Relaxed structures: CuSi on amorphous ZrO2

The learned potential PET-MAD made the oxide and the electrode by melting and quenching. DFT then relaxed the atoms toward forces of 0.1 eV/Å.

A periodic stack of oxide and electrode (Cu47O84Si47Zr42), relaxed in r2SCAN:
220
Lattice="10.5 0 0 0 10.5 0 0 0 27.1452" pbc="T T T"
Zr 1.989 2.366 0.084
Zr 9.664 0.117 0.223
Zr 2.059 7.786 0.205
Zr 7.469 2.784 0.308
Zr 9.665 5.516 0.589
O 3.19 3.92 0.682
O 0.741 9.306 0.853
O 6.073 9.766 0.883
O 0.71 3.87 1.1
O 3.233 1.119 1.224
O 3.49 6.408 1.242
O 0.851 6.462 1.19
O 3.303 9.005 1.159
O 0.563 1.337 1.264
O 5.909 4.395 1.336
O 5.878 1.755 1.421
O 6.065 7.23 1.438
O 8.524 1.373 1.579
O 8.627 4.035 1.615
O 8.671 9.329 1.761
O 8.858 6.59 2.135
Zr 2.193 5.02 2.164
Zr 1.903 10.428 2.211
Zr 7.093 10.47 2.487
Zr 10.096 2.644 2.587
Zr 4.342 7.932 2.64
Zr 6.996 5.842 2.658
Zr 5.364 2.931 3.028
O 3.506 4.004 3.39
Zr 9.271 8.192 3.41
O 0.494 4.38 3.533
O 5.679 9.243 3.528
O 1.374 1.596 3.551
O 3.108 9.527 3.62
O 2.762 6.89 3.72
O 0.438 9.479 3.708
O 6.713 1.51 3.786
O 5.297 6.504 3.814
O 6.71 4.226 3.934
O 4.168 1.68 4.206
O 9.35 1.844 4.307
O 7.741 7.073 4.254
O 8.063 9.632 4.326
O 0.122 7.034 4.692
Zr 1.744 8.332 4.848
Zr 0.52 1.09 5.333
Zr 3.095 3.176 5.336
Zr 6.453 8.267 5.312
Zr 4.096 10.465 5.321
Zr 0.267 5.063 5.376
Zr 7.634 1.038 5.53
Zr 4.086 6.189 5.523
O 4.245 8.316 5.57
O 2.323 5.111 5.73
O 4.745 4.24 5.816
O 1.994 10.184 5.797
O 1.084 2.893 5.929
O 8.933 4.794 5.96
O 6.045 10.254 6.015
Zr 6.958 4.587 6.078
O 6.021 6.488 6.341
O 7.021 2.637 6.373
O 9.392 0.472 6.54
O 3.571 1.561 6.648
Si 1.986 7.622 7.588
Si 8.925 8.082 7.926
Si 9.243 0.148 8.208
Si 3.305 1.348 8.304
Si 2.509 5.678 8.839
Cu 0.461 9.162 8.88
Si 3.09 9.237 8.945
Si 0.902 1.114 8.989
Si 6.939 3.614 8.964
Cu 4.733 4.888 9.014
Cu 5.089 10.398 9.014
Cu 0.253 6.717 9.086
Si 7.114 9.187 9.093
Cu 7.306 1.073 9.322
Cu 9.367 2.451 9.341
Cu 5.122 7.821 9.328
Cu 5.029 2.369 9.51
Cu 2.761 3.402 9.472
Si 0.523 4.18 9.552
Cu 8.771 5.006 9.555
Si 6.559 5.979 9.991
Cu 8.463 7.524 10.245
Si 1.557 9.978 10.842
Cu 2.02 6.615 11.008
Cu 1.457 1.817 11.12
Cu 5.574 4.141 11.296
Cu 3.644 8.659 11.267
Si 8.508 1.386 11.399
Si 10.286 5.832 11.379
Cu 0.104 8.222 11.43
Cu 7.474 9.887 11.409
Si 4.338 6.264 11.526
Si 3.714 2.652 11.584
Cu 6.028 1.588 11.711
Cu 6.276 7.76 11.713
Cu 1.456 4.136 11.867
Cu 7.976 5.877 12.052
Cu 3.361 0.459 12.197
Cu 7.894 3.429 12.16
Si 5.416 9.902 12.556
Si 10.252 2.285 12.653
Si 8.558 8.265 12.726
Cu 9.776 10.31 12.684
Cu 1.673 9.255 13.104
Cu 3.801 4.449 13.193
Cu 9.78 4.556 13.275
Si 2.474 6.636 13.296
Cu 2.274 2.32 13.533
Si 5.929 3.314 13.54
Cu 4.544 7.838 13.478
Si 6.781 7.029 14.046
Si 7.586 4.815 14.258
Cu 1.617 4.687 14.396
Si 2.908 0.218 14.677
Si 10.484 9.486 14.814
Si 6.397 1.396 14.875
Cu 8.12 10.078 14.937
Si 10.44 2.785 14.965
Cu 9.037 7.61 15.039
Cu 5.233 9.856 14.972
Cu 2.686 8.326 15.15
Si 0.795 6.933 15.318
Si 3.755 3.952 15.517
Cu 9.907 5.071 15.609
Si 4.774 7.338 15.726
Cu 2.073 2.173 15.927
Si 8.598 1.617 15.981
Cu 6.93 8.268 16.199
Cu 4.389 1.129 16.437
Si 7.843 6.008 16.376
Si 5.73 3.02 16.497
Si 1.274 10.255 16.742
Cu 3.455 5.923 17.198
Si 5.047 9.448 17.331
Si 0.941 5.443 17.46
Cu 1.627 7.726 17.51
Si 8.119 9.964 17.466
Si 2.764 3.779 17.793
Cu 5.833 6.511 17.779
Cu 0.521 3.055 17.919
Si 6.859 4.411 17.965
Cu 9.18 4.848 18.012
Si 8.757 2.469 18.19
Cu 2.444 1.397 18.305
Cu 8.111 7.611 18.277
Cu 10.184 9.135 18.36
Si 2.931 9.515 18.465
Si 4.864 2.015 18.67
Si 0.154 0.857 18.884
Cu 4.735 4.434 18.921
Si 7.07 1.032 18.982
Si 10.185 6.841 18.95
Si 3.735 7.335 19.083
Si 5.949 8.355 19.246
O 7.14 0.833 20.634
O 10.35 6.469 20.603
O 2.997 7.014 20.577
O 1.543 4.158 20.881
O 4.791 4.969 20.879
O 8.41 3.828 21.068
O 3.175 0.497 21.229
O 7.22 6.591 21.236
Zr 1.795 2.013 21.27
O 10.31 2.317 21.527
Zr 6.643 4.763 21.534
Zr 3.285 8.949 21.589
Zr 10.159 4.565 21.666
Zr 3.037 5.228 21.744
Zr 5.1 1.225 21.784
O 5.234 9.731 21.813
Zr 8.396 1.75 22.033
O 3.491 2.909 22.012
O 1.213 9.206 22.035
Zr 6.54 8.18 22.079
O 6.443 2.771 22.223
Zr 10.274 7.806 22.235
O 8.517 8.862 22.16
O 4.615 7.431 22.85
O 1.494 6.515 22.852
O 9.354 6.036 23.099
O 7.205 0.524 23.308
O 1.7 1.504 23.438
O 0.422 3.961 23.439
O 9.79 0.618 23.519
O 6.672 4.965 23.584
O 3.228 9.488 23.567
O 3.086 4.76 23.703
O 4.878 1.657 23.78
O 8.506 2.893 23.811
Zr 8.413 9.682 24.148
Zr 1.321 9.989 24.139
Zr 3.242 2.754 24.183
O 10.265 8.584 24.193
O 7.285 7.851 24.288
Zr 6.47 2.94 24.391
Zr 10.306 2.296 24.629
Zr 1.307 5.451 24.564
Zr 4.01 7.942 24.748
Zr 8.102 5.908 24.758
O 4.753 3.815 25.437
O 1.554 3.385 25.503
O 2.174 8.718 25.585
O 10.087 5.452 25.712
O 0.625 0.628 25.813
O 2.795 6.325 25.843
O 5.102 9.344 25.76
O 3.326 1.472 25.888
O 5.409 6.775 25.942
O 7.425 4.22 25.983
O 6.372 1.657 26.077
O 8.255 9.668 26.195
O 9.171 2.09 26.394
O 8.173 6.745 26.702
Zr 6.701 8.203 26.802
Zr 4.655 5.146 26.93
Zr 4.846 0.594 26.952

A periodic stack of oxide and electrode (Cu47O84Si47Zr42), relaxed in r2SCAN:
220
Lattice="10.5 0 0 0 10.5 0 0 0 27.6296" pbc="T T T"
Zr 6.52 8.166 0.14
Zr 7.875 1.516 0.338
Zr 3.989 10.23 0.336
Zr 3.664 3.104 0.668
O 6.968 10.193 0.797
O 7.259 3.433 0.945
O 0.333 4.992 0.912
Zr 9.809 6.592 1.145
O 5.83 6.365 1.153
O 1.789 2.402 1.266
O 4.774 8.631 1.293
O 2.204 10.006 1.3
O 9.662 2.447 1.356
O 8.031 7.988 1.591
O 4.557 1.318 1.706
O 2.233 7.269 1.732
O 10.313 10.27 1.907
O 3.989 4.582 2.004
Zr 4.082 6.928 2.339
O 8.567 5.402 2.422
O 7.689 1.323 2.531
Zr 8.325 9.732 2.495
Zr 0.743 1.691 2.78
Zr 8.158 3.398 2.813
Zr 1.436 8.731 2.903
O 10.17 7.517 3.06
Zr 5.65 0.981 3.481
O 3.427 8.523 3.615
O 6.089 3.055 3.7
O 6.601 9.712 3.673
O 2.372 2.745 3.938
O 9.94 2.881 3.856
O 1.352 0.127 3.982
Zr 3.851 4.233 3.992
O 2.564 5.743 4.091
O 5.135 6.059 4.171
Zr 8.786 6.374 4.197
O 9.119 9.883 4.437
O 8.042 4.412 4.707
O 4.069 0.627 4.805
O 7.5 7.511 5.232
O 1.288 8.345 5.195
O 6.753 1.139 5.426
O 10.213 5.711 5.389
Zr 3.432 9.219 5.499
O 4.391 3.25 5.704
Zr 7.415 9.706 5.709
Zr 2.68 1.938 5.826
Zr 6.669 3.155 5.785
Zr 10.04 3.563 5.798
Zr 1.701 6.234 5.817
Zr 0.242 10.16 5.799
Zr 5.583 6.888 5.943
O 0.527 1.723 5.98
O 5.417 8.944 5.982
O 1.609 4.18 6.268
O 3.542 7.18 6.251
O 2.247 10.456 6.637
O 8.441 3.002 6.777
O 6.239 5.073 6.82
O 9.103 9.844 6.92
Si 6.011 4.488 8.365
Cu 1.795 4.641 8.377
Si 0.595 6.73 8.487
Si 5.49 2.145 8.568
Si 3.036 2.49 8.698
Si 6.922 8.13 8.65
Cu 1.934 0.376 8.841
Cu 8.978 9.68 8.883
Si 6.628 0.096 8.994
Si 4.672 7.313 9.287
Cu 0.711 2.68 9.403
Si 3.95 4.994 9.351
Si 10.063 4.787 9.562
Cu 0.747 8.755 9.587
Cu 9.103 7.264 9.726
Si 3.096 8.983 9.743
Cu 4.278 0.539 9.93
Si 7.673 4.827 9.983
Si 10.467 0.624 10.124
Cu 2.39 6.695 10.144
Cu 5.731 9.153 10.589
Cu 8.1 0.618 10.708
Si 6.735 2.638 10.69
Cu 4.452 3.102 10.7
Cu 6.824 6.936 10.773
Cu 9.158 2.87 10.947
Cu 2.44 1.704 11.062
Cu 2.318 4.331 11.094
Si 9.491 9.146 11.314
Cu 3.977 7.779 11.841
Cu 6.006 4.786 11.905
Si 0.104 4.885 11.853
Si 3.508 10.154 12.111
Si 1.001 0.213 12.283
Cu 4.968 1.492 12.512
Si 2.022 6.454 12.526
Cu 1.014 2.762 12.649
Cu 9.862 7 12.553
Si 6.197 8.247 12.738
Cu 7.484 1.857 12.784
Si 7.76 9.998 12.807
Si 3.361 3.164 13.001
Si 7.505 6.287 13.004
Si 9.34 3.329 13.315
Si 4.122 5.427 13.356
Cu 2.084 8.796 13.37
Cu 10.122 9.303 13.687
Cu 7.212 4.041 14.054
Si 10.472 1.296 14.295
Cu 4.367 8.373 14.361
Cu 4.028 0.368 14.518
Cu 9.233 5.472 14.588
Si 6.047 1.73 14.682
Cu 0.779 7.115 14.652
Si 1.751 2.993 14.933
Cu 6.652 7.865 15.061
Cu 8.354 10.181 15.134
Cu 8.531 2.199 15.232
Si 8.983 7.748 15.345
Si 4.83 6.263 15.549
Cu 1.731 0.786 15.749
Cu 3.265 4.587 15.82
Si 0.707 4.975 15.834
Si 2.495 8.935 15.777
Si 5.897 10.02 15.843
Cu 5.639 3.678 15.954
Si 7.154 5.478 16.021
Si 3.738 2.288 16.232
Cu 0.164 9.182 16.206
Cu 2.238 6.738 16.61
Cu 3.786 0.028 16.972
Si 9.685 0.768 17.028
Cu 7.259 1.177 17.009
Cu 6.594 8.265 17.622
Cu 8.993 2.856 17.841
Si 9.08 8.1 17.77
Cu 3.983 8.153 17.789
Cu 0.84 2.264 17.939
Si 6.662 3.295 17.965
Si 4.066 5.719 17.96
Cu 1.407 10.406 18.061
Si 0.267 4.497 18.174
Cu 2.635 3.961 18.35
Si 7.582 6.228 18.252
Si 5.768 10.317 18.325
Si 0.968 8.189 18.358
Si 3 1.682 18.591
Si 8.195 10.107 18.73
Cu 1.915 6.226 18.987
Cu 9.863 6.396 19.192
Si 4.74 3.287 19.308
Si 5.505 6.99 19.345
Cu 3.662 10.13 19.367
Si 8.278 4.37 19.491
O 5.071 3.525 20.923
O 2.533 6.056 20.898
O 0.994 3.256 21.046
O 3.702 9.353 21.119
O 8.465 2.02 21.177
O 9.862 6.491 21.231
O 7.669 8.5 21.433
Zr 0.815 5.161 21.607
Zr 7.937 10.421 21.573
O 10.07 0.056 21.814
O 6.133 0.881 21.827
Zr 3.664 7.417 21.845
Zr 7.008 3.216 21.977
Zr 10.227 2.248 22.177
O 3.149 1.865 22.35
Zr 4.287 0.249 22.465
Zr 8.372 6.961 22.508
Zr 3.703 3.772 22.642
O 4.612 5.816 22.708
O 7.351 5.083 22.755
O 10.004 4.18 22.907
O 2.035 7.963 22.993
Zr 0.584 9.565 23.232
O 2.066 4.874 23.266
O 5.525 3.356 23.5
O 9.733 8.128 23.506
O 4.557 8.766 23.546
O 8.323 2.468 23.697
O 6.736 7.591 23.772
O 7.897 10.34 23.805
O 0.365 1.371 23.945
O 2.457 10.232 23.883
O 4.931 0.725 24.405
Zr 5.9 5.9 24.364
O 8.782 6.183 24.55
O 3.321 3.191 24.708
Zr 8.945 4.195 24.719
Zr 6.287 9.404 24.737
Zr 2.983 8.292 24.956
Zr 9.071 0.937 25.14
Zr 2.494 1.314 25.148
O 3.837 6.429 25.109
Zr 2.159 5.183 25.317
O 10.456 9.687 25.263
Zr 5.488 2.52 25.414
O 6.925 4.295 25.436
O 1.335 7.105 25.443
O 0.281 4.472 25.623
Zr 9.552 7.705 25.631
O 6.97 1.302 26.077
O 7.798 8.712 26.055
O 9.108 2.763 26.319
O 6.1 6.663 26.262
O 5.105 9.222 26.402
O 2.524 9.733 26.421
O 1.088 1.474 26.524
O 3.936 1.521 26.734
O 5.099 3.806 27.02
O 2.397 4.087 27.039
O 9.272 0.347 27.13
O 8.55 6.154 27.219
Zr 0.391 3.349 27.464
Zr 6.71 5.097 27.477
O 10.432 8.155 27.529
Zr 0.639 10.064 27.465

A periodic stack of oxide and electrode (Cu47O84Si47Zr42), relaxed in r2SCAN:
220
Lattice="10.5 0 0 0 10.5 0 0 0 27.2445" pbc="T T T"
O 3.484 3.327 0.135
Zr 2.055 5.403 0.1
O 0.304 0.644 0.206
Zr 7.59 2.531 0.197
O 4.485 6.331 0.436
Zr 1.673 2.113 0.493
O 6.494 4.44 0.543
O 7.959 0.554 0.744
O 6.508 8.234 0.69
O 5.594 2.046 1.125
O 0.983 3.933 1.099
O 2.112 7.3 1.058
O 8.11 6.378 1.322
O 3.124 0.999 1.571
Zr 4.83 4.084 1.551
O 9.154 8.961 1.617
Zr 5.136 0.187 2.011
Zr 9.102 4.748 2.031
Zr 9.672 0.555 2.067
O 8.495 2.628 2.131
O 4.129 8.831 2.051
O 3.041 5.053 2.216
O 0.25 5.846 2.367
Zr 0.441 7.856 2.388
O 0.852 1.881 2.502
O 5.73 6.407 2.737
Zr 7.385 7.776 2.651
Zr 3.691 6.964 2.776
O 0.796 9.867 2.764
O 6.731 9.795 2.982
Zr 1.443 3.991 3.336
Zr 2.272 0.68 3.446
O 5.231 3.766 3.45
O 9.257 7.55 3.722
O 10.028 3.776 3.785
O 7.717 4.753 3.759
O 1.955 7.675 3.753
O 4.348 0.47 3.904
O 9.141 0.815 4.055
O 2.769 2.593 4.106
Zr 8.344 2.801 4.35
Zr 5.968 5.543 4.71
O 4.101 6.498 4.738
O 6.885 7.792 4.661
O 6.612 1.609 4.927
O 1.707 5.029 4.958
Zr 6.759 10.05 5.02
Zr 4.676 2.51 5.076
O 1.408 0.366 5.429
Zr 2.093 6.783 5.65
Zr 8.822 7.469 5.68
O 8.562 9.529 5.936
O 5.381 4.121 5.974
Zr 9.971 0.559 6.08
O 9.237 2.388 6.127
O 0.201 7.323 6.134
O 7.485 5.934 6.356
O 2.972 8.615 6.526
O 5.715 9.434 6.536
O 3.896 1.542 6.647
Zr 2.691 0.081 7.05
Si 6.883 6.238 7.913
Si 5.722 8.431 7.871
Si 3.424 8.05 8.132
Cu 9.413 2.406 8.215
Si 2.774 5.762 8.224
Si 0.57 0.435 8.688
Cu 3.406 3.412 8.755
Si 1.201 2.828 8.9
Cu 9.027 6.263 8.946
Si 8.015 8.341 9.008
Cu 8.877 0.081 9.143
Si 5.023 5.176 9.079
Si 7.322 1.758 9.283
Cu 7.699 4.175 9.283
Cu 10.344 8.464 9.306
Cu 6.491 9.979 9.441
Si 0.855 6.276 9.508
Cu 2.169 9.269 9.632
Si 10.018 4.243 9.752
Si 4.763 0.882 9.859
Cu 5.528 3.125 9.96
Cu 2.412 1.223 10.121
Si 5.249 6.744 10.822
Cu 0.162 10.382 11.004
Si 7.223 8.028 11.262
Si 3.543 8.329 11.271
Si 8.677 1.292 11.384
Cu 1.085 2.944 11.365
Si 1.124 7.815 11.414
Si 7.079 3.373 11.668
Cu 0.688 5.437 11.765
Cu 9.281 3.726 11.912
Cu 5.643 9.834 11.854
Si 5.281 1.721 12.045
Cu 5.037 4.561 12.006
Si 2.679 4.467 12.446
Cu 7.192 5.774 12.435
Si 3.019 2.077 12.516
Cu 1.913 0.024 12.778
Cu 3.918 6.556 12.83
Cu 8.069 9.881 12.856
Cu 8.66 7.63 13.117
Si 0.018 9.087 13.169
Cu 10.042 1.036 13.308
Cu 7.332 1.613 13.3
Si 9.561 5.515 13.496
Si 3.892 9.135 13.468
Cu 6.075 7.933 13.695
Cu 0.241 3.398 13.824
Cu 7.65 3.992 14.189
Cu 1.563 5.467 14.301
Si 5.649 5.543 14.283
Cu 5.843 10.358 14.418
Si 1.609 1.484 14.541
Si 3 3.5 14.643
Cu 1.858 9.157 14.811
Cu 10.353 7.364 14.94
Cu 7.843 6.376 15.109
Si 7.813 8.866 15.111
Cu 4.125 7.208 15.174
Si 9.062 2.3 15.282
Si 6.518 1.98 15.448
Cu 5.108 3.771 15.736
Cu 9.777 4.865 15.776
Si 1.945 7.07 15.921
Cu 1.042 3.097 16.124
Si 4.572 0.395 16.334
Si 5.669 8.559 16.272
Si 2.222 0.536 16.623
Cu 3.006 4.926 16.552
Cu 5.852 5.921 16.694
Si 9.104 9.728 16.848
Cu 3.275 8.849 16.949
Cu 0.768 9.075 17.117
Cu 7.962 1.279 17.232
Si 8.284 5.834 17.43
Cu 0.124 6.642 17.452
Cu 10.488 1.004 17.62
Cu 9.22 3.446 17.734
Si 0.941 4.55 17.916
Si 5.754 1.103 18.247
Si 5.015 3.924 18.166
Si 2.543 6.871 18.237
Cu 2.808 3.096 18.326
Cu 6.718 7.484 18.363
Si 9.101 7.936 18.602
Cu 5.112 9.328 18.625
Si 7.442 9.772 18.608
Si 7.165 3.044 18.754
Si 4.767 6.189 18.901
Si 2.045 0.979 19.047
Si 0.43 2.729 19.238
Si 2.876 9.138 19.418
Cu 0.839 7.88 19.47
O 7.966 10.266 20.142
O 7.391 2.715 20.412
O 4.805 6.057 20.634
O 2.323 4.748 20.747
O 0.029 3.056 20.84
Zr 4.106 4.083 20.986
O 7.274 7.591 21.184
Zr 5.203 8.031 21.186
Zr 6.667 0.889 21.329
O 4.812 2.14 21.33
O 0.443 7.342 21.405
Zr 8.986 8.845 21.42
O 9.124 5.393 21.594
O 0.164 10.001 21.585
Zr 0.701 5.282 21.744
Zr 8.54 3.513 21.928
O 5.184 9.977 22.119
O 8.958 1.53 22.205
Zr 0.622 1.404 22.299
Zr 1.724 8.647 22.337
O 6.761 4.541 22.365
O 2.426 2.567 22.537
O 3.554 7.777 22.616
O 7.636 9.985 22.747
O 2.293 0.072 22.841
Zr 7.657 6.348 22.889
Zr 3.968 1.183 22.962
O 4.261 4.709 23.066
O 6.39 1.682 23.217
O 5.91 7.435 23.195
O 9.002 7.848 23.216
O 0.237 3.675 23.298
O 1.787 5.771 23.341
O 8.167 3.255 23.999
Zr 5.953 3.632 24.109
Zr 4.16 6.49 24.144
O 0.928 8.521 24.15
Zr 6.011 9.355 24.119
O 10.465 0.798 24.157
Zr 8.363 1.153 24.197
Zr 2.272 3.924 24.159
O 8.992 5.597 24.365
O 4.067 2.685 24.514
O 4.631 0.164 24.649
O 6.027 5.435 25.037
Zr 9.96 7.31 25.04
O 7.377 10.204 25.349
Zr 9.735 3.978 25.395
O 3.087 5.448 25.523
O 5.027 7.923 25.484
Zr 1.044 10.188 25.647
O 6.258 2.462 25.823
O 1.192 3.442 25.81
O 7.936 7.451 25.872
O 2.464 1.138 26.043
O 8.966 2.061 25.957
O 0.383 5.949 26.237
O 2.439 8.915 26.192
O 9.958 8.982 26.232
Zr 4.461 1.559 26.376
Zr 6.561 6.338 26.964
Zr 8.101 9.225 27.048
O 8.896 4.204 27.229
Zr 3.954 8.388 27.233
O 4.9 10.254 27.229

A periodic stack of oxide and electrode (Cu47O84Si47Zr42), relaxed in r2SCAN:
220
Lattice="10.5 0 0 0 10.5 0 0 0 27.5314" pbc="T T T"
O 4.803 2.701 0.035
Zr 7.291 5.868 0.304
O 5.214 9.156 0.299
Zr 9.245 9.216 0.288
Zr 3.849 7.577 0.376
O 2.87 0.63 0.499
Zr 10.138 4.183 0.619
O 8.776 2.442 0.688
O 1.384 2.854 0.854
Zr 6.713 2.474 1.047
O 2.186 8.486 1.024
O 0.273 0.138 1.089
O 1.064 5.421 1.141
O 5.467 6.508 1.103
O 7.695 7.898 1.105
O 5.62 0.873 1.632
O 6.572 4.412 1.719
O 10.153 8.014 1.674
O 8.187 10.332 1.76
O 8.763 5.47 1.877
O 3.51 4.061 1.952
Zr 6.316 9.479 2.118
Zr 2.234 10.245 2.267
Zr 1.295 6.973 2.375
Zr 9.515 1.295 2.488
O 3.452 6.936 2.507
O 10.103 3.359 2.712
Zr 4.823 5.338 2.708
Zr 1.807 3.141 2.988
Zr 8.63 7.358 2.989
O 4.195 9.58 3.018
O 7.625 2.229 3.058
O 3.3 1.633 3.226
O 0.952 1.034 3.335
Zr 8.009 4.224 3.473
O 6.547 7.973 3.507
O 1.863 8.733 3.688
O 1.931 5.049 3.787
O 10.475 6.834 3.911
O 5.921 4.179 3.989
O 6.526 0.04 4.096
Zr 3.634 7.917 4.415
Zr 4.537 0.691 4.481
O 9.336 0.968 4.523
O 8.064 5.961 4.476
O 8.86 8.775 4.45
O 4.485 6.065 4.707
O 1.087 2.997 5.093
Zr 7.564 1.539 5.317
O 8.127 3.557 5.492
Zr 7.011 8.762 5.47
O 4.821 9.148 5.542
Zr 0.63 0.997 5.552
O 5.519 2.155 5.562
Zr 1.534 4.866 5.72
Zr 10.252 7.838 5.696
O 2.877 0.766 5.777
Zr 5.135 4.305 5.839
O 2.126 7.094 5.834
O 0.477 9.608 6.227
O 10.34 5.786 6.396
O 3.246 4.127 6.469
O 7.347 10.396 6.49
O 8.342 7.549 6.6
Zr 8.308 5.415 6.676
O 6.307 5.379 6.936
Si 3.152 0.768 7.457
Si 2.579 7.444 7.465
Cu 4.169 9.154 7.585
Si 9.474 1.478 7.898
Cu 1.635 9.428 8.187
Cu 4.693 6.932 8.338
Cu 2.934 3.261 8.397
Cu 7.626 0.001 8.501
Si 1.19 1.29 8.648
Cu 5.116 0.67 8.775
Si 9.139 3.63 8.771
Si 2.468 5.718 9.055
Si 5.893 8.848 9.132
Cu 10.001 10.128 9.393
Si 0.84 4.01 9.6
Cu 4.547 4.88 9.622
Si 8.536 6.25 9.601
Si 6.958 1.816 9.827
Cu 7.027 4.143 9.828
Si 8.246 8.638 9.84
Si 4.616 2.655 10.03
Si 6.182 6.49 10.052
Cu 3.361 9.281 10.059
Si 1.027 8.566 10.375
Cu 2.203 2.027 10.61
Cu 10.247 2.044 10.684
Cu 1.051 6.247 10.909
Cu 9.384 4.652 11.133
Cu 4.288 0.782 11.331
Si 5.323 9.035 11.463
Si 3.261 5.399 11.692
Si 8.266 1.286 11.78
Cu 5.393 4.412 11.908
Cu 1.219 3.969 11.969
Si 2.261 10.162 12.035
Cu 10.292 10.207 11.977
Si 7.895 9.43 12.058
Si 7.474 5.668 12.156
Cu 5.362 6.836 12.231
Cu 3.144 7.821 12.196
Cu 3.488 3.06 12.399
Cu 7.362 3.332 12.55
Cu 0.637 7.843 12.746
Cu 6.155 0.291 12.977
Cu 1.336 1.671 12.962
Cu 9.674 2.885 13.018
Si 10.259 5.415 13.211
Cu 2.043 5.91 13.628
Cu 3.683 0.953 13.72
Si 5.407 2.656 13.754
Si 9.24 8.772 13.869
Si 3.241 9.174 14.185
Cu 0.94 9.95 14.204
Cu 4.173 4.673 14.272
Si 8.23 6.635 14.283
Cu 7.719 1.804 14.404
Si 4.327 7.06 14.47
Cu 0.982 3.801 14.589
Si 10.037 1.321 14.797
Si 7.444 9.912 14.914
Cu 0.185 6.934 15.186
Si 1.968 1.783 15.297
Cu 5.129 10.162 15.279
Cu 9.261 4.906 15.457
Si 6.381 7.769 15.486
Cu 4.208 1.99 15.894
Cu 2.728 6.182 16.011
Si 1.692 8.505 15.974
Si 5.557 3.954 16.136
Si 7.92 3.252 16.362
Cu 0.689 0.25 16.559
Cu 6.481 1.363 16.649
Cu 8.719 0.324 16.728
Cu 0.114 2.696 16.727
Si 0.83 4.921 16.747
Cu 4.029 8.267 16.95
Cu 7.143 5.561 16.953
Cu 10.19 8.781 17.438
Si 4.442 0.067 17.494
Cu 9.633 6.374 17.488
Cu 2.46 1.627 17.689
Cu 4.67 5.703 17.675
Si 6.224 7.612 17.821
Si 4.231 3.232 17.999
Si 2.189 9.66 18.052
Si 2.426 5.603 18.386
Si 8.074 9.14 18.429
Si 9.106 2.869 18.57
Si 7.656 0.983 18.847
Si 1.147 3.273 18.787
Si 8.357 5.183 18.943
Si 5.389 1.43 19.163
Si 1.503 7.691 19.239
Si 9.616 7.627 19.539
O 7.769 5.24 20.518
O 2.104 7.814 20.821
O 4.604 9.361 20.825
O 0.171 10.153 21.044
O 3.942 5.719 21.187
O 2.976 2.514 21.3
Zr 2.351 4.38 21.313
Zr 3.785 0.738 21.378
O 6.049 7.434 21.414
O 0.486 5.146 21.462
O 7.874 0.313 21.738
Zr 5.989 5.41 21.714
O 5.824 3.419 21.84
O 8.74 2.835 21.9
Zr 3.921 7.713 21.859
Zr 6.422 9.372 21.957
Zr 9.187 4.749 22.127
Zr 0.716 8.633 22.206
Zr 9.892 1.013 22.254
O 2.615 9.959 22.527
O 5.364 0.703 22.583
Zr 6.941 2.032 22.651
O 0.696 2.365 22.989
O 7.427 5.344 23.187
O 2.479 4.597 23.388
O 4.922 8.721 23.408
O 2.43 7.612 23.533
O 0.153 10.094 23.548
O 4.967 6.003 23.593
O 9.909 7.635 23.56
O 7.393 8.869 23.745
O 8.572 1.028 24.097
O 9.837 4.689 24.073
O 6.95 2.898 24.474
Zr 1.084 3.558 24.474
Zr 3.135 9.461 24.47
Zr 9.12 9.474 24.712
Zr 6.269 4.779 24.91
Zr 3.306 5.994 24.85
Zr 10.154 6.401 25.243
Zr 6.056 8.536 25.294
O 4.817 10.308 25.4
O 4.408 4.379 25.516
O 1.362 5.503 25.523
O 1.906 10.408 25.643
O 3.923 7.874 25.74
Zr 8.324 2.107 25.895
O 2.304 2.658 25.914
O 6.566 6.595 25.966
O 10.089 8.256 26.147
O 10.274 2.968 26.194
O 7.66 9.21 26.266
O 9.633 0.378 26.356
O 7.2 4.055 26.724
Zr 1.05 1.184 26.91
O 6.808 1.271 26.86
O 9.245 5.664 26.88
O 3.272 5.842 27.109
Zr 4.736 0.657 27.237
Zr 3.202 3.834 27.383
